Relaxed structures: Pm-3m CoAl(110) on P63/mmc Hf(10-11)

10 cells of CoAl(110) on 6 of Hf(10-11), with [1-11] along [1-210]; the film is strained by −0.4% and −2.1% in the plane and +0.6% along its normal. The learned potential PET-MAD placed the film on the substrate, for up to three pairs of terminations. DFT then relaxed up to 6 Å on each side of the interface, with the rest of the substrate held and the rest of the film rigid, and the same atoms of each slab alone.

The interface (60 Al, 60 Co and 60 Hf atoms), relaxed in r2SCAN+rVV10:
180
Lattice="-9.5482 0 0 -3.1827 -11.4574 0 0 0 35.84" pbc="T T F"
Hf -9.547 -10.298 6.789
Hf -6.365 -10.298 6.789
Hf -3.182 -10.298 6.789
Hf -7.956 -4.57 6.789
Hf -4.773 -4.57 6.789
Hf -1.591 -4.57 6.789
Hf -9.552 -7.151 7.156
Hf -6.37 -7.151 7.156
Hf -3.187 -7.151 7.156
Hf -7.961 -1.422 7.156
Hf -4.778 -1.422 7.156
Hf -1.596 -1.422 7.156
Hf -11.137 -9.029 9.04
Hf -7.954 -9.029 9.04
Hf -4.772 -9.029 9.04
Hf -9.546 -3.3 9.04
Hf -6.363 -3.3 9.04
Hf -3.18 -3.3 9.04
Hf -11.142 -5.935 9.513
Hf -7.96 -5.935 9.513
Hf -4.777 -5.935 9.513
Hf -9.551 -0.206 9.513
Hf -6.368 -0.206 9.513
Hf -3.186 -0.206 9.513
Hf -9.548 -7.723 11.527
Hf -6.365 -7.723 11.527
Hf -3.183 -7.723 11.527
Hf -7.957 -1.994 11.527
Hf -4.774 -1.994 11.527
Hf -1.591 -1.994 11.527
Hf -11.139 -10.366 11.93
Hf -7.957 -10.366 11.93
Hf -4.774 -10.366 11.93
Hf -9.548 -4.637 11.93
Hf -6.365 -4.637 11.93
Hf -3.183 -4.637 11.93
Hf -11.134 -6.386 13.944
Hf -7.959 -6.388 13.949
Hf -4.776 -6.407 13.95
Hf -9.532 -0.675 13.99
Hf -6.373 -0.685 13.992
Hf -3.191 -0.668 13.992
Hf -9.55 -9.064 14.3
Hf -6.364 -9.051 14.332
Hf -3.162 -9.073 14.284
Hf -4.774 -3.345 14.334
Hf -1.589 -3.294 14.33
Hf -7.94 -3.343 14.369
Hf -7.959 -10.722 16.435
Hf -3.229 -5.152 16.417
Hf -4.784 -10.797 16.499
Hf -6.304 -5.177 16.527
Hf -9.595 -5.099 16.49
Hf -11.114 -10.785 16.561
Hf -4.713 -7.837 16.619
Hf -11.095 -7.714 16.607
Hf -8.025 -7.746 16.658
Hf -6.298 -2.114 16.676
Hf -3.2 -2.025 16.733
Hf -9.515 -2.045 16.756
Al -6.391 -9.003 18.807
Co -4.008 -8.958 18.846
Co -7.135 -6.59 18.816
Co -2.417 -6.618 18.813
Co -5.637 -11.307 18.896
Co -8.78 -8.977 18.869
Al -9.571 -6.646 18.928
Co -10.342 -4.288 18.87
Al -7.95 -4.255 18.866
Co -5.559 -4.251 18.918
Co -10.341 -11.259 18.96
Al -3.205 -11.253 18.951
Al -4.762 -6.516 18.993
Al -7.999 -11.286 19.121
Al -11.167 -8.994 19.061
Al -3.175 -4.276 19.086
Co -4.029 -2.062 19.064
Co -8.711 -2.005 19.067
Al -1.592 -2.045 19.099
Al -6.376 -2.039 19.292
Al -4.793 -10.07 20.909
Al -7.965 -7.782 20.886
Co -5.587 -7.783 20.936
Al -3.199 -7.773 20.915
Co -8.754 -5.49 20.946
Al -6.376 -5.479 20.928
Al -1.598 -5.49 20.922
Co -11.959 -10.082 21.014
Al -9.562 -10.069 20.982
Co -7.168 -10.054 20.995
Co -10.353 -7.774 20.98
Co -3.99 -5.48 21.024
Al -9.558 -3.21 20.976
Al -7.968 -0.883 21.046
Al -3.193 -0.898 21.022
Co -0.803 -0.893 21.032
Co -7.184 -3.228 21.084
Al -4.787 -3.208 21.056
Co -2.4 -3.188 21.061
Co -5.573 -0.891 21.134
Co -10.354 -11.204 23.018
Al -7.957 -11.19 23.031
Co -5.574 -11.2 22.993
Al -3.195 -11.209 23.016
Al -11.153 -8.916 22.995
Co -8.76 -8.907 22.978
Al -6.373 -8.914 22.981
Co -3.992 -8.923 22.968
Al -9.559 -6.63 22.979
Co -7.175 -6.64 22.963
Al -4.789 -6.645 22.986
Co -2.398 -6.635 22.972
Al -7.978 -4.363 23.012
Co -5.589 -4.362 23.011
Co -10.358 -4.348 22.984
Al -3.195 -4.35 23.022
Co -8.77 -2.058 23.012
Al -6.382 -2.059 23.044
Co -3.986 -2.046 23.029
Al -1.6 -2.045 23.021
Co -11.947 -10.069 25
Al -9.56 -10.069 25.011
Co -7.173 -10.069 25
Al -4.786 -10.069 25.011
Co -10.355 -7.778 25
Al -7.968 -7.778 25.011
Co -5.581 -7.778 25
Al -3.194 -7.778 25.011
Co -8.764 -5.487 25
Al -6.377 -5.487 25.011
Co -3.99 -5.487 25
Al -1.603 -5.487 25.011
Al -9.56 -3.195 25.011
Co -7.173 -3.195 25
Al -4.786 -3.195 25.011
Co -2.398 -3.195 25
Al -7.968 -0.903 25.011
Co -5.581 -0.904 25
Al -3.194 -0.903 25.011
Co -0.807 -0.904 25
Co -10.355 -11.215 26.967
Al -7.968 -11.214 27.011
Co -5.581 -11.215 26.967
Al -3.194 -11.214 27.011
Al -11.151 -8.923 27.011
Co -8.764 -8.924 26.967
Al -6.377 -8.923 27.011
Co -3.99 -8.924 26.967
Al -9.56 -6.631 27.011
Co -7.173 -6.632 26.967
Al -4.785 -6.631 27.011
Co -2.398 -6.632 26.967
Co -10.355 -4.341 26.967
Al -7.968 -4.34 27.011
Co -5.581 -4.341 26.967
Al -3.194 -4.34 27.011
Co -8.764 -2.049 26.967
Al -6.377 -2.049 27.011
Co -3.99 -2.049 26.967
Al -1.603 -2.049 27.011
Co -11.945 -10.069 28.91
Co -7.171 -10.069 28.91
Co -10.354 -7.778 28.91
Co -5.58 -7.778 28.91
Co -8.763 -5.486 28.91
Co -3.989 -5.486 28.91
Co -7.171 -3.195 28.91
Co -2.397 -3.195 28.91
Co -5.58 -0.903 28.91
Co -0.806 -0.903 28.91
Al -9.559 -10.066 29.085
Al -4.785 -10.066 29.085
Al -7.968 -7.775 29.085
Al -3.194 -7.775 29.085
Al -6.376 -5.483 29.085
Al -1.602 -5.483 29.085
Al -9.559 -3.192 29.085
Al -4.785 -3.192 29.085
Al -7.968 -0.9 29.085
Al -3.194 -0.9 29.085

The strained slab of Pm-3m CoAl(110) alone (60 Al and 60 Co atoms), relaxed in r2SCAN+rVV10:
120
Lattice="-9.5482 0 0 -3.1827 -11.4574 0 0 0 24" pbc="T T F"
Al -7.972 -11.217 6.857
Al -3.197 -11.217 6.857
Al -11.154 -8.926 6.857
Al -6.38 -8.926 6.857
Al -9.563 -6.634 6.857
Al -4.789 -6.634 6.857
Al -7.972 -4.343 6.857
Al -3.197 -4.343 6.857
Al -6.38 -2.051 6.857
Al -1.606 -2.051 6.857
Co -10.359 -11.217 7.067
Co -5.585 -11.217 7.067
Co -8.767 -8.926 7.067
Co -3.993 -8.926 7.067
Co -7.176 -6.634 7.067
Co -2.402 -6.634 7.067
Co -10.359 -4.343 7.067
Co -5.585 -4.343 7.067
Co -8.767 -2.051 7.067
Co -3.993 -2.051 7.067
Co -11.95 -10.072 9.004
Al -9.563 -10.072 8.974
Co -7.176 -10.072 9.004
Al -4.789 -10.072 8.974
Co -10.359 -7.78 9.004
Al -7.972 -7.78 8.974
Co -5.585 -7.78 9.004
Al -3.197 -7.78 8.974
Co -8.767 -5.489 9.004
Al -6.38 -5.489 8.974
Co -3.993 -5.489 9.004
Al -1.606 -5.489 8.974
Al -9.563 -3.197 8.974
Co -7.176 -3.197 9.004
Al -4.789 -3.197 8.974
Co -2.402 -3.197 9.004
Al -7.971 -0.906 8.974
Co -5.585 -0.906 9.004
Al -3.197 -0.906 8.974
Co -0.81 -0.906 9.004
Co -10.359 -11.217 10.996
Al -7.972 -11.217 10.982
Co -5.585 -11.217 10.996
Al -3.197 -11.217 10.982
Al -11.154 -8.926 10.982
Co -8.767 -8.926 10.996
Al -6.38 -8.926 10.982
Co -3.993 -8.926 10.996
Al -9.563 -6.634 10.982
Co -7.176 -6.634 10.996
Al -4.789 -6.634 10.982
Co -2.402 -6.634 10.996
Co -10.359 -4.343 10.996
Al -7.972 -4.343 10.982
Co -5.585 -4.343 10.996
Al -3.197 -4.343 10.982
Co -8.767 -2.051 10.996
Al -6.38 -2.051 10.982
Co -3.993 -2.051 10.996
Al -1.606 -2.051 10.982
Co -11.95 -10.072 12.99
Al -9.563 -10.072 13.001
Co -7.176 -10.072 12.99
Al -4.789 -10.072 13.001
Co -10.358 -7.78 12.99
Al -7.972 -7.78 13.001
Co -5.584 -7.78 12.99
Al -3.198 -7.78 13.001
Co -8.767 -5.489 12.99
Al -6.38 -5.489 13.001
Co -3.993 -5.489 12.99
Al -1.606 -5.489 13.001
Al -9.563 -3.197 13.001
Co -7.176 -3.197 12.99
Al -4.789 -3.197 13.001
Co -2.402 -3.197 12.99
Al -7.972 -0.906 13.001
Co -5.584 -0.906 12.99
Al -3.198 -0.906 13.001
Co -0.81 -0.906 12.99
Co -10.358 -11.217 14.957
Al -7.971 -11.217 15.001
Co -5.584 -11.217 14.957
Al -3.197 -11.217 15.001
Al -11.154 -8.925 15.001
Co -8.767 -8.926 14.957
Al -6.38 -8.925 15.001
Co -3.993 -8.926 14.957
Al -9.563 -6.634 15.001
Co -7.176 -6.634 14.957
Al -4.789 -6.634 15.001
Co -2.402 -6.634 14.957
Co -10.358 -4.343 14.957
Al -7.971 -4.342 15.001
Co -5.584 -4.343 14.957
Al -3.197 -4.342 15.001
Co -8.767 -2.051 14.957
Al -6.38 -2.051 15.001
Co -3.993 -2.051 14.957
Al -1.606 -2.051 15.001
Co -11.949 -10.071 16.9
Co -7.175 -10.071 16.9
Co -10.357 -7.78 16.9
Co -5.583 -7.78 16.9
Co -8.766 -5.488 16.9
Co -3.992 -5.488 16.9
Co -7.175 -3.197 16.9
Co -2.4 -3.197 16.9
Co -5.583 -0.905 16.9
Co -0.809 -0.905 16.9
Al -9.562 -10.068 17.075
Al -4.788 -10.068 17.075
Al -7.971 -7.777 17.075
Al -3.197 -7.777 17.075
Al -6.38 -5.485 17.075
Al -1.605 -5.485 17.075
Al -9.562 -3.194 17.075
Al -4.788 -3.194 17.075
Al -7.971 -0.902 17.075
Al -3.197 -0.902 17.075
